Relaxed structures: Fm-3m CaF2(111) on P63/mmc MoS2(0001)

3 cells of CaF2(111) on 4 of MoS2(0001), with [11-2] along [11-20]; the film is strained by −4.5% and −4.5% in the plane and +5.0% along its normal. The learned potential PET-MAD placed the film on the substrate, for up to three pairs of terminations. DFT then relaxed up to 6 Å on each side of the interface, with the rest of the substrate held and the rest of the film rigid, and the same atoms of each slab alone.

The strained slab of Fm-3m CaF2(111) alone (18 Ca and 36 F atoms), relaxed in r2SCAN+rVV10:
54
Lattice="6.3495 0 0 -3.1748 5.4989 0 0 0 32" pbc="T T F"
F 4.692 1.572 6.905
F 1.518 3.406 6.906
F -1.657 5.239 6.906
Ca 0.459 1.573 7.794
Ca 3.634 3.405 7.793
Ca 0.459 5.239 7.794
F 2.576 1.573 8.655
F -0.599 3.406 8.655
F 2.576 5.238 8.655
F 0.458 1.572 10.205
F 3.633 3.405 10.206
F 0.458 5.238 10.205
Ca 2.575 1.572 11.068
Ca -0.6 3.405 11.068
Ca 2.575 5.238 11.067
F 4.691 1.572 11.925
F 1.516 3.405 11.925
F -1.658 5.238 11.925
F 2.574 1.572 13.492
F -0.601 3.405 13.492
F 2.574 5.237 13.492
Ca 4.69 1.571 14.35
Ca 1.515 3.404 14.35
Ca -1.659 5.237 14.35
F 0.456 1.57 15.208
F 3.631 3.403 15.208
F 0.456 5.236 15.208
F 4.69 1.572 16.782
F 1.515 3.405 16.782
F -1.659 5.237 16.782
Ca 0.457 1.571 17.64
Ca 3.632 3.404 17.64
Ca 0.457 5.237 17.64
F 2.573 1.57 18.497
F -0.602 3.403 18.497
F 2.573 5.236 18.497
F 0.456 1.568 20.071
F 3.63 3.401 20.071
F 0.456 5.234 20.071
Ca 2.568 1.569 20.938
Ca -0.607 3.402 20.938
Ca 2.568 5.235 20.938
F 4.688 1.566 21.793
F 1.513 3.399 21.793
F -1.662 5.232 21.793
F 2.578 1.57 23.345
F -0.597 3.403 23.345
F 2.578 5.236 23.345
Ca 4.692 1.567 24.215
Ca 1.518 3.4 24.215
Ca -1.657 5.233 24.215
F 0.461 1.57 25.114
F 3.635 3.403 25.114
F 0.461 5.236 25.114
